Relaxed structures from a DFT study of a free-standing 5.06 nm thick (110) film of Cu (Fm-3m); 40 atomic layers

They can include metastable forms, forms that only their symmetry keeps from distorting, and reference structures, such as a clean host or a free molecule. Many lattices were held, and may come from another functional.

A film (40 Cu atoms), relaxed in PBEsol:
40
Lattice="2.5284 0 0 0 3.5756 0 0 0 64.3" pbc="T T F"
Cu 1.264 1.788 7.589
Cu 0 0 8.726
Cu 1.264 1.788 10.035
Cu 0 0 11.278
Cu 1.264 1.788 12.551
Cu 0 0 13.81
Cu 1.264 1.788 15.08
Cu 0 0 16.343
Cu 1.264 1.788 17.613
Cu 0 0 18.874
Cu 1.264 1.788 20.142
Cu 0 0 21.405
Cu 1.264 1.788 22.669
Cu 0 0 23.932
Cu 1.264 1.788 25.199
Cu 0 0 26.46
Cu 1.264 1.788 27.725
Cu 0 0 28.989
Cu 1.264 1.788 30.253
Cu 0 0 31.518
Cu 1.264 1.788 32.782
Cu 0 0 34.047
Cu 1.264 1.788 35.311
Cu 0 0 36.575
Cu 1.264 1.788 37.84
Cu 0 0 39.101
Cu 1.264 1.788 40.368
Cu 0 0 41.631
Cu 1.264 1.788 42.895
Cu 0 0 44.158
Cu 1.264 1.788 45.426
Cu 0 0 46.687
Cu 1.264 1.788 47.957
Cu 0 0 49.22
Cu 1.264 1.788 50.49
Cu 0 0 51.749
Cu 1.264 1.788 53.022
Cu 0 0 54.265
Cu 1.264 1.788 55.574
Cu 0 0 56.711

A film (40 Cu atoms), relaxed in r2SCAN:
40
Lattice="2.5284 0 0 0 3.5756 0 0 0 64.3" pbc="T T F"
Cu 1.264 1.788 7.547
Cu 0 0 8.689
Cu 1.264 1.788 10.005
Cu 0 0 11.258
Cu 1.264 1.788 12.532
Cu 0 0 13.793
Cu 1.264 1.788 15.068
Cu 0 0 16.332
Cu 1.264 1.788 17.598
Cu 0 0 18.866
Cu 1.264 1.788 20.136
Cu 0 0 21.396
Cu 1.264 1.788 22.668
Cu 0 0 23.928
Cu 1.264 1.788 25.195
Cu 0 0 26.46
Cu 1.264 1.788 27.722
Cu 0 0 28.989
Cu 1.264 1.788 30.255
Cu 0 0 31.515
Cu 1.264 1.788 32.785
Cu 0 0 34.045
Cu 1.264 1.788 35.311
Cu 0 0 36.578
Cu 1.264 1.788 37.84
Cu 0 0 39.105
Cu 1.264 1.788 40.372
Cu 0 0 41.632
Cu 1.264 1.788 42.904
Cu 0 0 44.164
Cu 1.264 1.788 45.434
Cu 0 0 46.702
Cu 1.264 1.788 47.968
Cu 0 0 49.232
Cu 1.264 1.788 50.507
Cu 0 0 51.768
Cu 1.264 1.788 53.042
Cu 0 0 54.295
Cu 1.264 1.788 55.611
Cu 0 0 56.753
